Relaxed crystal structures

PrO (Fm-3m), relaxed in r2SCAN:
{"group": "Fm-3m", "cell": {"a": 5.081}, "sites": [["Pr", "4a", 0, 0, 0], ["O", "4b", 0.5, 0.5, 0.5]]}
